Relaxed structures from a DFT study of these cases:
- a 2-atom Ir cluster on bare wurtzite ZnO(10-10)
- a single Ir adatom on bare wurtzite ZnO(10-10)
- a 3-atom Ir cluster on bare wurtzite ZnO(10-10)
- a 4-atom Ir cluster on bare wurtzite ZnO(10-10)
- a 5-atom Ir cluster on bare wurtzite ZnO(10-10)
- a 6-atom Ir cluster on bare wurtzite ZnO(10-10)

They can include metastable forms and reference structures, such as a clean host or a free molecule. Learned potentials proposed many of the starting structures, and made any amorphous part.

A slab (Ir5O64Zn64, net moment 3 μB), relaxed in r2SCAN+rVV10 with the first 64 atoms held:
133
Lattice="12.9027 0 0 0 10.3924 0 0 0 27.8" pbc="T T F"
O 1.607 1.972 2
O 4.833 1.972 2
O 8.059 1.972 2
O 11.284 1.972 2
O 1.607 7.168 2
O 4.833 7.168 2
O 8.059 7.168 2
O 11.284 7.168 2
Zn 1.607 0.163 2.344
Zn 4.833 0.163 2.344
Zn 8.059 0.163 2.344
Zn 11.284 0.163 2.344
Zn 1.607 5.359 2.344
Zn 4.833 5.359 2.344
Zn 8.059 5.359 2.344
Zn 11.284 5.359 2.344
Zn 3.22 2.578 2.815
Zn 6.446 2.578 2.815
Zn 9.671 2.578 2.815
Zn 12.897 2.578 2.815
Zn 3.22 7.774 2.815
Zn 6.446 7.774 2.815
Zn 9.671 7.774 2.815
Zn 12.897 7.774 2.815
O 3.22 4.541 2.964
O 6.446 4.541 2.964
O 9.671 4.541 2.964
O 12.897 4.541 2.964
O 3.22 9.737 2.964
O 6.446 9.737 2.964
O 9.671 9.737 2.964
O 12.897 9.737 2.964
O 3.22 1.941 4.765
O 6.446 1.941 4.765
O 9.671 1.941 4.765
O 12.897 1.941 4.765
O 3.22 7.137 4.765
O 6.446 7.137 4.765
O 9.671 7.137 4.765
O 12.897 7.137 4.765
Zn 3.22 5.179 4.878
Zn 6.446 5.179 4.878
Zn 9.671 5.179 4.878
Zn 12.897 5.179 4.878
Zn 3.22 10.376 4.878
Zn 6.446 10.376 4.878
Zn 9.671 10.376 4.878
Zn 12.897 10.376 4.878
Zn 1.607 2.556 5.675
Zn 4.833 2.556 5.675
Zn 8.059 2.556 5.675
Zn 11.284 2.556 5.675
Zn 1.607 7.752 5.675
Zn 4.833 7.752 5.675
Zn 8.059 7.752 5.675
Zn 11.284 7.752 5.675
O 1.607 4.53 5.758
O 4.833 4.53 5.758
O 8.059 4.53 5.758
O 11.284 4.53 5.758
O 1.607 9.726 5.758
O 4.833 9.726 5.758
O 8.059 9.726 5.758
O 11.284 9.726 5.758
O 4.81 1.923 7.527
O 8.081 1.923 7.527
O 1.624 1.939 7.579
O 11.267 1.939 7.579
Zn 4.779 5.176 7.606
Zn 8.112 5.175 7.606
O 1.608 7.119 7.566
O 4.817 7.148 7.564
O 8.075 7.148 7.564
O 11.283 7.119 7.566
Zn 1.612 10.357 7.646
Zn 4.826 10.36 7.631
Zn 8.065 10.36 7.631
Zn 11.279 10.357 7.646
Zn 1.611 5.135 7.66
Zn 11.281 5.135 7.66
Zn 6.446 2.597 8.379
O 6.446 4.561 8.391
Zn 6.446 7.773 8.416
Zn 12.897 7.767 8.45
Zn 3.256 2.583 8.495
Zn 9.635 2.583 8.495
Zn 12.897 2.558 8.465
Zn 3.208 7.758 8.474
Zn 9.684 7.758 8.475
O 3.231 4.549 8.598
O 9.66 4.549 8.598
O 12.897 4.522 8.566
O 3.232 9.724 8.581
O 6.446 9.721 8.555
O 9.659 9.724 8.582
O 12.897 9.731 8.56
O 6.445 1.964 10.17
Zn 6.445 5.135 10.233
O 6.446 7.133 10.325
Zn 6.446 0.055 10.392
O 12.897 1.925 10.392
O 3.268 1.97 10.386
O 9.624 1.97 10.385
O 3.215 7.078 10.385
O 9.676 7.078 10.386
O 12.897 7.112 10.365
Zn 3.188 0.018 10.473
Zn 9.702 0.019 10.474
Zn 12.896 5.136 10.518
Zn 12.897 10.35 10.52
Zn 3.279 5.083 10.574
Zn 9.613 5.082 10.574
Zn 1.628 2.721 11.017
Zn 11.264 2.72 11.017
Zn 1.607 7.915 10.996
Zn 11.284 7.915 10.996
Zn 4.83 7.792 11.05
Zn 8.062 7.793 11.051
O 1.62 4.543 11.331
O 11.27 4.543 11.332
O 1.623 9.732 11.319
O 11.267 9.732 11.319
Zn 4.915 2.524 11.394
Zn 7.976 2.524 11.392
O 4.975 4.583 11.352
O 7.916 4.582 11.351
O 4.815 9.65 11.358
O 8.076 9.651 11.36
Ir 5.257 0.524 12.937
Ir 7.636 0.528 12.939
Ir 6.447 3.875 12.901
Ir 5.223 2.376 14.366
Ir 7.657 2.378 14.372

A slab (Ir5O64Zn64, net moment 1 μB), relaxed in r2SCAN+rVV10 with the first 64 atoms held:
133
Lattice="12.9027 0 0 0 10.3924 0 0 0 27.8" pbc="T T F"
O 1.607 1.972 2
O 4.833 1.972 2
O 8.059 1.972 2
O 11.284 1.972 2
O 1.607 7.168 2
O 4.833 7.168 2
O 8.059 7.168 2
O 11.284 7.168 2
Zn 1.607 0.163 2.344
Zn 4.833 0.163 2.344
Zn 8.059 0.163 2.344
Zn 11.284 0.163 2.344
Zn 1.607 5.359 2.344
Zn 4.833 5.359 2.344
Zn 8.059 5.359 2.344
Zn 11.284 5.359 2.344
Zn 3.22 2.578 2.815
Zn 6.446 2.578 2.815
Zn 9.671 2.578 2.815
Zn 12.897 2.578 2.815
Zn 3.22 7.774 2.815
Zn 6.446 7.774 2.815
Zn 9.671 7.774 2.815
Zn 12.897 7.774 2.815
O 3.22 4.541 2.964
O 6.446 4.541 2.964
O 9.671 4.541 2.964
O 12.897 4.541 2.964
O 3.22 9.737 2.964
O 6.446 9.737 2.964
O 9.671 9.737 2.964
O 12.897 9.737 2.964
O 3.22 1.941 4.765
O 6.446 1.941 4.765
O 9.671 1.941 4.765
O 12.897 1.941 4.765
O 3.22 7.137 4.765
O 6.446 7.137 4.765
O 9.671 7.137 4.765
O 12.897 7.137 4.765
Zn 3.22 5.179 4.878
Zn 6.446 5.179 4.878
Zn 9.671 5.179 4.878
Zn 12.897 5.179 4.878
Zn 3.22 10.376 4.878
Zn 6.446 10.376 4.878
Zn 9.671 10.376 4.878
Zn 12.897 10.376 4.878
Zn 1.607 2.556 5.675
Zn 4.833 2.556 5.675
Zn 8.059 2.556 5.675
Zn 11.284 2.556 5.675
Zn 1.607 7.752 5.675
Zn 4.833 7.752 5.675
Zn 8.059 7.752 5.675
Zn 11.284 7.752 5.675
O 1.607 4.53 5.758
O 4.833 4.53 5.758
O 8.059 4.53 5.758
O 11.284 4.53 5.758
O 1.607 9.726 5.758
O 4.833 9.726 5.758
O 8.059 9.726 5.758
O 11.284 9.726 5.758
O 4.815 1.928 7.544
O 8.066 1.914 7.522
O 1.607 1.942 7.595
O 11.291 1.935 7.555
Zn 1.609 5.131 7.65
Zn 4.798 5.154 7.629
Zn 8.063 5.177 7.626
Zn 11.316 5.155 7.63
O 1.609 7.123 7.567
O 4.809 7.136 7.557
O 11.304 7.138 7.558
O 8.061 7.161 7.578
Zn 1.61 10.369 7.644
Zn 4.812 10.365 7.627
Zn 8.056 10.352 7.636
Zn 11.303 10.37 7.625
Zn 6.453 2.628 8.393
Zn 9.661 2.625 8.433
Zn 6.422 7.73 8.449
Zn 3.249 2.561 8.53
Zn 12.868 2.568 8.525
O 6.437 4.585 8.489
O 9.683 4.583 8.497
Zn 9.695 7.743 8.453
Zn 0.005 7.755 8.463
Zn 3.211 7.758 8.468
O 0 4.534 8.558
O 3.217 4.527 8.56
O 3.224 9.725 8.6
O 6.422 9.697 8.552
O 9.694 9.711 8.555
O 12.894 9.723 8.589
O 6.468 1.989 10.197
O 9.616 2.02 10.262
Zn 6.399 0.076 10.352
Zn 9.692 0.099 10.357
O 3.25 1.934 10.431
O 12.873 1.937 10.422
O 3.235 7.083 10.378
O 6.377 7.053 10.363
O 9.741 7.061 10.367
O 12.883 7.086 10.377
Zn 0.083 0.009 10.482
Zn 3.143 0.004 10.503
Zn 6.405 4.998 10.461
Zn 9.722 5.001 10.47
Zn 3.262 5.068 10.522
Zn 12.858 5.069 10.523
Zn 1.609 2.749 11.008
Zn 8.056 7.612 10.96
Zn 1.609 7.847 11.006
Zn 11.301 7.872 11.036
Zn 4.82 7.852 11.055
O 8.063 9.525 11.098
Zn 8.017 2.644 11.317
O 4.836 4.423 11.337
O 11.29 4.417 11.336
O 1.609 4.571 11.329
O 8.063 4.567 11.261
Zn 4.956 2.534 11.43
O 1.604 9.664 11.362
O 11.336 9.724 11.414
Zn 11.178 2.536 11.455
O 4.767 9.696 11.452
Ir 8.074 0.324 12.705
Ir 5.576 0.528 12.887
Ir 10.625 0.528 12.913
Ir 6.937 2.296 13.685
Ir 9.18 1.466 14.5

A slab (Ir5O64Zn64, net moment 1 μB), relaxed in r2SCAN+rVV10 with the first 64 atoms held:
133
Lattice="12.9027 0 0 0 10.3924 0 0 0 27.8" pbc="T T F"
O 1.607 1.972 2
O 4.833 1.972 2
O 8.059 1.972 2
O 11.284 1.972 2
O 1.607 7.168 2
O 4.833 7.168 2
O 8.059 7.168 2
O 11.284 7.168 2
Zn 1.607 0.163 2.344
Zn 4.833 0.163 2.344
Zn 8.059 0.163 2.344
Zn 11.284 0.163 2.344
Zn 1.607 5.359 2.344
Zn 4.833 5.359 2.344
Zn 8.059 5.359 2.344
Zn 11.284 5.359 2.344
Zn 3.22 2.578 2.815
Zn 6.446 2.578 2.815
Zn 9.671 2.578 2.815
Zn 12.897 2.578 2.815
Zn 3.22 7.774 2.815
Zn 6.446 7.774 2.815
Zn 9.671 7.774 2.815
Zn 12.897 7.774 2.815
O 3.22 4.541 2.964
O 6.446 4.541 2.964
O 9.671 4.541 2.964
O 12.897 4.541 2.964
O 3.22 9.737 2.964
O 6.446 9.737 2.964
O 9.671 9.737 2.964
O 12.897 9.737 2.964
O 3.22 1.941 4.765
O 6.446 1.941 4.765
O 9.671 1.941 4.765
O 12.897 1.941 4.765
O 3.22 7.137 4.765
O 6.446 7.137 4.765
O 9.671 7.137 4.765
O 12.897 7.137 4.765
Zn 3.22 5.179 4.878
Zn 6.446 5.179 4.878
Zn 9.671 5.179 4.878
Zn 12.897 5.179 4.878
Zn 3.22 10.376 4.878
Zn 6.446 10.376 4.878
Zn 9.671 10.376 4.878
Zn 12.897 10.376 4.878
Zn 1.607 2.556 5.675
Zn 4.833 2.556 5.675
Zn 8.059 2.556 5.675
Zn 11.284 2.556 5.675
Zn 1.607 7.752 5.675
Zn 4.833 7.752 5.675
Zn 8.059 7.752 5.675
Zn 11.284 7.752 5.675
O 1.607 4.53 5.758
O 4.833 4.53 5.758
O 8.059 4.53 5.758
O 11.284 4.53 5.758
O 1.607 9.726 5.758
O 4.833 9.726 5.758
O 8.059 9.726 5.758
O 11.284 9.726 5.758
O 4.86 1.932 7.547
O 11.285 1.897 7.547
O 1.573 7.104 7.528
O 4.826 7.124 7.508
O 8.104 7.119 7.526
O 1.624 1.925 7.565
O 8.039 1.923 7.557
Zn 8.048 5.146 7.643
Zn 4.832 5.16 7.63
O 11.286 7.152 7.602
Zn 4.809 10.377 7.598
Zn 8.079 10.357 7.641
Zn 1.619 5.131 7.652
Zn 11.301 5.169 7.651
Zn 1.592 10.348 7.655
Zn 11.252 10.312 7.675
Zn 6.466 7.75 8.342
Zn 3.193 7.801 8.344
Zn 12.895 2.537 8.45
Zn 9.662 2.595 8.412
Zn 3.258 2.539 8.47
Zn 6.446 2.559 8.52
O 6.425 4.511 8.549
O 9.672 4.551 8.539
Zn 0.023 7.75 8.52
Zn 9.656 7.737 8.527
O 6.419 9.725 8.54
O 0.005 4.505 8.561
O 3.248 4.497 8.556
O 12.891 9.717 8.568
O 3.246 9.759 8.589
O 9.62 9.715 8.667
O 6.48 7.004 10.118
O 3.237 7.066 10.119
O 3.288 1.916 10.347
O 9.735 1.929 10.254
Zn 6.229 10.366 10.336
O 0.013 1.857 10.369
O 6.386 1.93 10.389
Zn 3.232 5.141 10.442
O 0.083 7.116 10.426
O 9.603 7.075 10.428
Zn 0.05 5.144 10.517
Zn 6.501 5.05 10.465
Zn 9.62 5.062 10.516
Zn 0.008 10.262 10.541
Zn 3.234 10.34 10.519
Zn 9.743 0.012 10.577
Zn 11.316 2.748 10.942
Zn 4.868 7.753 10.921
Zn 1.639 2.661 10.968
Zn 11.291 7.789 11.005
Zn 8.111 2.448 11.29
O 8.039 4.334 11.311
O 1.671 4.482 11.31
O 11.301 4.56 11.288
Zn 7.964 7.641 11.253
Zn 1.754 7.764 11.264
O 11.281 9.618 11.324
O 1.653 9.686 11.321
Zn 4.821 2.523 11.479
O 4.853 4.522 11.604
O 8.646 0.792 12.421
Ir 7.42 9.839 12.431
Ir 4.908 9.724 12.547
O 4.576 1.124 12.81
Ir 4.763 6.124 12.852
Ir 6.458 7.749 13.245
Ir 3.344 7.965 13.227

A slab (Ir5O64Zn64, net moment 3.5 μB), relaxed in PBEsol with the first 64 atoms held:
133
Lattice="12.9027 0 0 0 10.3924 0 0 0 27.8" pbc="T T F"
O 1.607 1.972 2
O 4.833 1.972 2
O 8.059 1.972 2
O 11.284 1.972 2
O 1.607 7.168 2
O 4.833 7.168 2
O 8.059 7.168 2
O 11.284 7.168 2
Zn 1.607 0.163 2.344
Zn 4.833 0.163 2.344
Zn 8.059 0.163 2.344
Zn 11.284 0.163 2.344
Zn 1.607 5.359 2.344
Zn 4.833 5.359 2.344
Zn 8.059 5.359 2.344
Zn 11.284 5.359 2.344
Zn 3.22 2.578 2.815
Zn 6.446 2.578 2.815
Zn 9.671 2.578 2.815
Zn 12.897 2.578 2.815
Zn 3.22 7.774 2.815
Zn 6.446 7.774 2.815
Zn 9.671 7.774 2.815
Zn 12.897 7.774 2.815
O 3.22 4.541 2.964
O 6.446 4.541 2.964
O 9.671 4.541 2.964
O 12.897 4.541 2.964
O 3.22 9.737 2.964
O 6.446 9.737 2.964
O 9.671 9.737 2.964
O 12.897 9.737 2.964
O 3.22 1.941 4.765
O 6.446 1.941 4.765
O 9.671 1.941 4.765
O 12.897 1.941 4.765
O 3.22 7.137 4.765
O 6.446 7.137 4.765
O 9.671 7.137 4.765
O 12.897 7.137 4.765
Zn 3.22 5.179 4.878
Zn 6.446 5.179 4.878
Zn 9.671 5.179 4.878
Zn 12.897 5.179 4.878
Zn 3.22 10.376 4.878
Zn 6.446 10.376 4.878
Zn 9.671 10.376 4.878
Zn 12.897 10.376 4.878
Zn 1.607 2.556 5.675
Zn 4.833 2.556 5.675
Zn 8.059 2.556 5.675
Zn 11.284 2.556 5.675
Zn 1.607 7.752 5.675
Zn 4.833 7.752 5.675
Zn 8.059 7.752 5.675
Zn 11.284 7.752 5.675
O 1.607 4.53 5.758
O 4.833 4.53 5.758
O 8.059 4.53 5.758
O 11.284 4.53 5.758
O 1.607 9.726 5.758
O 4.833 9.726 5.758
O 8.059 9.726 5.758
O 11.284 9.726 5.758
O 4.808 1.926 7.535
O 8.083 1.926 7.536
O 1.626 1.94 7.587
O 11.266 1.94 7.587
Zn 4.777 5.18 7.605
Zn 8.115 5.18 7.606
O 1.609 7.119 7.574
O 11.282 7.119 7.574
O 4.817 7.153 7.574
O 8.074 7.153 7.574
Zn 1.609 10.356 7.645
Zn 4.825 10.361 7.63
Zn 8.066 10.361 7.63
Zn 11.282 10.357 7.645
Zn 1.612 5.134 7.664
Zn 11.279 5.134 7.664
Zn 6.446 2.604 8.372
O 6.446 4.57 8.408
Zn 6.446 7.782 8.422
Zn 3.253 2.59 8.498
Zn 9.638 2.591 8.498
Zn 12.897 2.563 8.464
Zn 3.204 7.762 8.481
Zn 9.687 7.762 8.482
Zn 12.897 7.768 8.457
O 12.897 4.528 8.586
O 3.236 4.556 8.626
O 9.655 4.557 8.627
O 3.233 9.73 8.598
O 6.446 9.733 8.581
O 9.658 9.73 8.599
O 12.897 9.733 8.577
O 6.445 1.98 10.174
Zn 6.446 5.16 10.237
Zn 6.446 0.075 10.405
O 12.897 1.928 10.401
O 3.269 1.982 10.405
O 9.622 1.982 10.406
O 3.214 7.086 10.409
O 9.677 7.086 10.41
O 12.897 7.113 10.383
O 6.446 7.162 10.353
Zn 3.162 0.033 10.476
Zn 9.73 0.033 10.476
Zn 12.897 5.143 10.541
Zn 12.897 10.355 10.534
Zn 3.281 5.094 10.599
Zn 9.61 5.095 10.599
Zn 1.619 2.749 11.002
Zn 11.272 2.749 11.002
Zn 1.601 7.939 10.995
Zn 11.29 7.939 10.995
Zn 4.822 7.823 11.051
Zn 8.07 7.825 11.051
Zn 4.914 2.531 11.386
Zn 7.977 2.531 11.385
O 1.625 4.561 11.372
O 4.998 4.609 11.405
O 7.894 4.609 11.405
O 11.266 4.561 11.372
O 1.619 9.748 11.36
O 4.791 9.681 11.414
O 8.1 9.683 11.415
O 11.272 9.748 11.36
Ir 5.266 0.537 12.943
Ir 7.625 0.539 12.945
Ir 6.446 3.874 12.877
Ir 5.241 2.38 14.381
Ir 7.646 2.382 14.383

A slab (Ir5O64Zn64, net moment 3.4 μB), relaxed in rev-vdW-DF2 with the first 64 atoms held:
133
Lattice="12.9027 0 0 0 10.3924 0 0 0 27.8" pbc="T T F"
O 1.607 1.972 2
O 4.833 1.972 2
O 8.059 1.972 2
O 11.284 1.972 2
O 1.607 7.168 2
O 4.833 7.168 2
O 8.059 7.168 2
O 11.284 7.168 2
Zn 1.607 0.163 2.344
Zn 4.833 0.163 2.344
Zn 8.059 0.163 2.344
Zn 11.284 0.163 2.344
Zn 1.607 5.359 2.344
Zn 4.833 5.359 2.344
Zn 8.059 5.359 2.344
Zn 11.284 5.359 2.344
Zn 3.22 2.578 2.815
Zn 6.446 2.578 2.815
Zn 9.671 2.578 2.815
Zn 12.897 2.578 2.815
Zn 3.22 7.774 2.815
Zn 6.446 7.774 2.815
Zn 9.671 7.774 2.815
Zn 12.897 7.774 2.815
O 3.22 4.541 2.964
O 6.446 4.541 2.964
O 9.671 4.541 2.964
O 12.897 4.541 2.964
O 3.22 9.737 2.964
O 6.446 9.737 2.964
O 9.671 9.737 2.964
O 12.897 9.737 2.964
O 3.22 1.941 4.765
O 6.446 1.941 4.765
O 9.671 1.941 4.765
O 12.897 1.941 4.765
O 3.22 7.137 4.765
O 6.446 7.137 4.765
O 9.671 7.137 4.765
O 12.897 7.137 4.765
Zn 3.22 5.179 4.878
Zn 6.446 5.179 4.878
Zn 9.671 5.179 4.878
Zn 12.897 5.179 4.878
Zn 3.22 10.376 4.878
Zn 6.446 10.376 4.878
Zn 9.671 10.376 4.878
Zn 12.897 10.376 4.878
Zn 1.607 2.556 5.675
Zn 4.833 2.556 5.675
Zn 8.059 2.556 5.675
Zn 11.284 2.556 5.675
Zn 1.607 7.752 5.675
Zn 4.833 7.752 5.675
Zn 8.059 7.752 5.675
Zn 11.284 7.752 5.675
O 1.607 4.53 5.758
O 4.833 4.53 5.758
O 8.059 4.53 5.758
O 11.284 4.53 5.758
O 1.607 9.726 5.758
O 4.833 9.726 5.758
O 8.059 9.726 5.758
O 11.284 9.726 5.758
O 1.624 1.942 7.609
O 4.808 1.927 7.557
O 8.083 1.927 7.557
O 11.268 1.942 7.609
Zn 4.776 5.167 7.63
Zn 8.115 5.167 7.63
O 1.609 7.122 7.597
O 11.283 7.122 7.597
O 4.817 7.151 7.593
O 8.075 7.151 7.593
Zn 1.61 5.127 7.69
Zn 11.281 5.127 7.69
Zn 1.607 10.348 7.672
Zn 11.284 10.348 7.672
Zn 4.822 10.35 7.653
Zn 8.07 10.35 7.653
Zn 6.446 2.579 8.441
Zn 12.897 2.551 8.529
O 6.446 4.56 8.461
Zn 3.207 7.746 8.543
Zn 9.684 7.746 8.543
Zn 6.446 7.765 8.481
Zn 12.897 7.755 8.52
Zn 3.252 2.576 8.557
Zn 9.64 2.576 8.557
O 12.897 4.529 8.647
O 6.446 9.73 8.622
O 12.897 9.734 8.64
O 3.234 4.556 8.681
O 9.657 4.556 8.681
O 3.231 9.728 8.653
O 9.66 9.728 8.653
O 6.446 1.968 10.263
Zn 6.446 5.134 10.306
O 6.446 7.153 10.42
Zn 6.446 0.048 10.47
O 12.897 1.926 10.481
O 3.272 1.974 10.478
O 9.619 1.975 10.479
O 3.218 7.088 10.485
O 9.673 7.088 10.485
O 12.897 7.114 10.464
Zn 3.173 0.011 10.552
Zn 9.718 0.011 10.552
Zn 12.897 5.13 10.622
Zn 12.897 10.342 10.619
Zn 3.276 5.084 10.675
Zn 9.616 5.085 10.676
Zn 1.605 7.915 11.148
Zn 11.287 7.915 11.148
Zn 1.625 2.718 11.159
Zn 11.266 2.718 11.158
Zn 4.831 7.789 11.206
Zn 8.06 7.79 11.206
Zn 4.913 2.525 11.499
Zn 7.977 2.525 11.498
O 1.624 4.551 11.49
O 4.997 4.61 11.504
O 7.894 4.61 11.504
O 11.267 4.551 11.49
O 1.626 9.747 11.476
O 4.812 9.675 11.52
O 8.079 9.677 11.52
O 11.266 9.747 11.476
Ir 6.446 3.883 13.027
Ir 5.257 0.538 13.091
Ir 7.635 0.538 13.091
Ir 5.228 2.388 14.546
Ir 7.655 2.386 14.549

A slab (Ir5O64Zn64, net moment 1 μB), relaxed in PBEsol with the first 64 atoms held:
133
Lattice="12.9027 0 0 0 10.3924 0 0 0 27.8" pbc="T T F"
O 1.607 1.972 2
O 4.833 1.972 2
O 8.059 1.972 2
O 11.284 1.972 2
O 1.607 7.168 2
O 4.833 7.168 2
O 8.059 7.168 2
O 11.284 7.168 2
Zn 1.607 0.163 2.344
Zn 4.833 0.163 2.344
Zn 8.059 0.163 2.344
Zn 11.284 0.163 2.344
Zn 1.607 5.359 2.344
Zn 4.833 5.359 2.344
Zn 8.059 5.359 2.344
Zn 11.284 5.359 2.344
Zn 3.22 2.578 2.815
Zn 6.446 2.578 2.815
Zn 9.671 2.578 2.815
Zn 12.897 2.578 2.815
Zn 3.22 7.774 2.815
Zn 6.446 7.774 2.815
Zn 9.671 7.774 2.815
Zn 12.897 7.774 2.815
O 3.22 4.541 2.964
O 6.446 4.541 2.964
O 9.671 4.541 2.964
O 12.897 4.541 2.964
O 3.22 9.737 2.964
O 6.446 9.737 2.964
O 9.671 9.737 2.964
O 12.897 9.737 2.964
O 3.22 1.941 4.765
O 6.446 1.941 4.765
O 9.671 1.941 4.765
O 12.897 1.941 4.765
O 3.22 7.137 4.765
O 6.446 7.137 4.765
O 9.671 7.137 4.765
O 12.897 7.137 4.765
Zn 3.22 5.179 4.878
Zn 6.446 5.179 4.878
Zn 9.671 5.179 4.878
Zn 12.897 5.179 4.878
Zn 3.22 10.376 4.878
Zn 6.446 10.376 4.878
Zn 9.671 10.376 4.878
Zn 12.897 10.376 4.878
Zn 1.607 2.556 5.675
Zn 4.833 2.556 5.675
Zn 8.059 2.556 5.675
Zn 11.284 2.556 5.675
Zn 1.607 7.752 5.675
Zn 4.833 7.752 5.675
Zn 8.059 7.752 5.675
Zn 11.284 7.752 5.675
O 1.607 4.53 5.758
O 4.833 4.53 5.758
O 8.059 4.53 5.758
O 11.284 4.53 5.758
O 1.607 9.726 5.758
O 4.833 9.726 5.758
O 8.059 9.726 5.758
O 11.284 9.726 5.758
O 4.811 1.928 7.546
O 8.064 1.912 7.524
O 1.608 1.942 7.599
O 11.296 1.936 7.556
Zn 4.798 5.153 7.634
Zn 8.062 5.177 7.629
Zn 11.317 5.154 7.635
O 1.608 7.124 7.573
O 4.808 7.136 7.562
O 11.305 7.138 7.562
O 8.061 7.164 7.584
Zn 8.058 10.35 7.645
Zn 4.81 10.365 7.631
Zn 11.308 10.371 7.628
Zn 1.61 5.13 7.655
Zn 1.607 10.368 7.651
Zn 6.451 2.627 8.395
Zn 9.663 2.626 8.428
Zn 3.248 2.561 8.541
Zn 12.87 2.569 8.535
O 6.436 4.585 8.499
O 9.682 4.585 8.506
Zn 6.419 7.729 8.461
Zn 9.698 7.741 8.465
Zn 0.004 7.755 8.476
Zn 3.21 7.757 8.48
O 0 4.536 8.569
O 3.218 4.53 8.575
O 3.223 9.726 8.613
O 6.418 9.698 8.568
O 9.701 9.712 8.566
O 12.893 9.725 8.608
O 6.455 1.992 10.199
O 9.627 2.023 10.256
Zn 6.393 0.079 10.369
Zn 9.712 0.106 10.37
O 3.253 1.937 10.449
O 12.87 1.938 10.437
O 6.366 7.039 10.38
O 9.749 7.047 10.383
O 3.236 7.08 10.398
O 12.879 7.085 10.396
Zn 0.081 0.012 10.505
Zn 3.128 0.01 10.514
Zn 6.404 4.981 10.478
Zn 9.719 4.984 10.487
Zn 3.264 5.062 10.544
Zn 12.859 5.067 10.54
Zn 1.607 2.759 11.003
Zn 8.055 7.595 10.952
Zn 1.607 7.862 11.002
Zn 4.819 7.866 11.064
Zn 11.298 7.885 11.051
O 8.084 9.502 11.063
Zn 8.022 2.614 11.317
O 8.06 4.542 11.276
O 4.836 4.418 11.367
O 11.291 4.42 11.358
O 1.609 4.576 11.354
O 1.599 9.67 11.393
Zn 4.962 2.528 11.459
Zn 11.174 2.539 11.475
O 4.734 9.706 11.501
O 11.348 9.729 11.486
Ir 8.042 0.286 12.661
Ir 5.599 0.512 12.895
Ir 10.579 0.552 12.92
Ir 6.999 2.279 13.695
Ir 9.098 1.407 14.521

A slab (Ir5O64Zn64, net moment 1 μB), relaxed in rev-vdW-DF2 with the first 64 atoms held:
133
Lattice="12.9027 0 0 0 10.3924 0 0 0 27.8" pbc="T T F"
O 1.607 1.972 2
O 4.833 1.972 2
O 8.059 1.972 2
O 11.284 1.972 2
O 1.607 7.168 2
O 4.833 7.168 2
O 8.059 7.168 2
O 11.284 7.168 2
Zn 1.607 0.163 2.344
Zn 4.833 0.163 2.344
Zn 8.059 0.163 2.344
Zn 11.284 0.163 2.344
Zn 1.607 5.359 2.344
Zn 4.833 5.359 2.344
Zn 8.059 5.359 2.344
Zn 11.284 5.359 2.344
Zn 3.22 2.578 2.815
Zn 6.446 2.578 2.815
Zn 9.671 2.578 2.815
Zn 12.897 2.578 2.815
Zn 3.22 7.774 2.815
Zn 6.446 7.774 2.815
Zn 9.671 7.774 2.815
Zn 12.897 7.774 2.815
O 3.22 4.541 2.964
O 6.446 4.541 2.964
O 9.671 4.541 2.964
O 12.897 4.541 2.964
O 3.22 9.737 2.964
O 6.446 9.737 2.964
O 9.671 9.737 2.964
O 12.897 9.737 2.964
O 3.22 1.941 4.765
O 6.446 1.941 4.765
O 9.671 1.941 4.765
O 12.897 1.941 4.765
O 3.22 7.137 4.765
O 6.446 7.137 4.765
O 9.671 7.137 4.765
O 12.897 7.137 4.765
Zn 3.22 5.179 4.878
Zn 6.446 5.179 4.878
Zn 9.671 5.179 4.878
Zn 12.897 5.179 4.878
Zn 3.22 10.376 4.878
Zn 6.446 10.376 4.878
Zn 9.671 10.376 4.878
Zn 12.897 10.376 4.878
Zn 1.607 2.556 5.675
Zn 4.833 2.556 5.675
Zn 8.059 2.556 5.675
Zn 11.284 2.556 5.675
Zn 1.607 7.752 5.675
Zn 4.833 7.752 5.675
Zn 8.059 7.752 5.675
Zn 11.284 7.752 5.675
O 1.607 4.53 5.758
O 4.833 4.53 5.758
O 8.059 4.53 5.758
O 11.284 4.53 5.758
O 1.607 9.726 5.758
O 4.833 9.726 5.758
O 8.059 9.726 5.758
O 11.284 9.726 5.758
O 1.607 1.945 7.622
O 4.814 1.931 7.571
O 8.063 1.917 7.551
O 11.293 1.938 7.58
O 1.609 7.127 7.595
O 4.81 7.138 7.583
O 11.304 7.139 7.584
O 8.061 7.161 7.602
Zn 1.609 5.123 7.679
Zn 4.799 5.143 7.657
Zn 11.315 5.144 7.658
Zn 8.062 5.165 7.652
Zn 8.058 10.343 7.666
Zn 1.608 10.361 7.675
Zn 4.81 10.355 7.655
Zn 11.308 10.361 7.653
Zn 6.451 2.606 8.471
Zn 9.663 2.606 8.502
Zn 0.003 7.743 8.533
Zn 3.211 7.746 8.536
Zn 6.422 7.717 8.517
Zn 9.695 7.728 8.52
Zn 3.247 2.55 8.597
Zn 12.869 2.557 8.593
O -0.001 4.538 8.628
O 3.217 4.532 8.632
O 6.437 4.58 8.558
O 9.681 4.58 8.564
O 6.421 9.699 8.618
O 9.698 9.71 8.615
O 3.222 9.728 8.668
O 12.894 9.726 8.663
O 6.452 1.991 10.303
Zn 6.394 0.068 10.439
Zn 9.712 0.089 10.439
O 9.631 2.017 10.353
O 3.254 1.938 10.521
O 12.864 1.94 10.512
Zn 6.405 4.978 10.548
O 6.371 7.048 10.452
O 3.235 7.089 10.472
O 9.744 7.054 10.454
O 12.881 7.092 10.47
Zn 0.077 0.001 10.579
Zn 9.718 4.981 10.557
Zn 3.26 5.059 10.617
Zn 12.861 5.063 10.615
Zn 3.134 10.391 10.588
Zn 1.605 2.74 11.148
Zn 8.056 7.584 11.101
Zn 1.607 7.847 11.151
Zn 4.822 7.839 11.207
Zn 11.296 7.857 11.193
O 8.08 9.516 11.183
Zn 8.025 2.612 11.447
O 8.06 4.554 11.389
O 4.837 4.435 11.478
O 11.289 4.437 11.474
O 1.609 4.577 11.471
O 1.601 9.678 11.507
Zn 4.949 2.533 11.584
Zn 11.178 2.544 11.609
O 4.761 9.71 11.594
O 11.332 9.728 11.583
Ir 8.043 0.281 12.816
Ir 5.578 0.515 13.051
Ir 10.594 0.545 13.072
Ir 6.997 2.283 13.865
Ir 9.113 1.389 14.704
